Crystal record: K2MgSnS4 (I-42m)

This crystal was built from Cs2MgSnTe4 (I-42m; itself a constructed crystal) by replacing Te by S, then replacing Cs by K.

Method
Structure relaxed by r2SCAN in the program VASP. Relaxed separately: the hybrid HSE06 (VASP) and PBEsol (VASP).

Computing times, on virtual CPUs of a shared Intel Xeon server
Method | k-points | One run
r2SCAN (VASP) | 5×5×5 | 3.6 min on 1 CPU
PBEsol (VASP) | 5×5×5 | 80 s on 1 CPU
r2SCAN+rVV10 (VASP) | 5×5×5 | 2.8 min on 2 CPUs
PBE0-1/3 (VASP) | 3×3×3 | 96 s on 12 CPUs
HSE06 (VASP) | 3×3×3 | 92 s on 12 CPUs
One run is the wall time to compute the 8-atom cell from scratch, at fixed geometry with those k-points, plus any analysis of its bands, orbitals and charges, which differs between methods. Semilocal runs correct the energies, forces and stresses of PBE0-1/3 (VASP) and HSE06 (VASP) for a coarse k-mesh, and a single run's time leaves them out.

The formation energy's elemental references include the S8 molecule. The HSE06 k-mesh is coarse, which can put its gap about 0.05 eV off.

Structure
The crystal is tetragonal (I-42m). Its primitive cell in extended XYZ format, in Å:
8
Lattice="-3.9037 3.9037 3.2907 3.9037 -3.9037 3.2907 3.9037 3.9037 -3.2907" pbc="T T T"
Mg 0 0 0
Sn 0 0 3.291
S 1.287 1.287 4.876
S -1.287 1.287 1.705
S 2.617 2.617 1.585
S 1.287 -1.287 1.705
K 3.904 0 0
K 0 3.904 0

Mg has 4 S at 2.49 Å; Sn has 4 S at 2.41 Å.

Properties
Band gap (eV): r2SCAN gives 3.06, HSE06 gives 3.68, PBEsol gives 2.46
Formation energy (eV/atom): r2SCAN gives −1.242, HSE06 gives −1.126, PBEsol gives −1.060
Volume per atom (Å³): r2SCAN gives 25.07, HSE06 gives 25.50, PBEsol gives 24.29
Mean static permittivity: PBEsol gives 8.4
Bulk modulus (GPa): r2SCAN gives 28, PBEsol gives 27
Harmonic-mean electron mass (m_e): r2SCAN gives 0.446, HSE06 gives 0.367, PBEsol gives 0.366

In r2SCAN the gap is nearly direct; the valence edge is mainly S p; the conduction edge is mainly S p, Sn s and S s. PBE0-1/3 typically makes a semiconductor's gap 1.1 eV too wide. The hybrid PBE0-1/3 in the program VASP disagrees on the band gap, giving 5.03 eV.

Stability
At 0 K, PBEsol finds no imaginary vibration at the zone centre.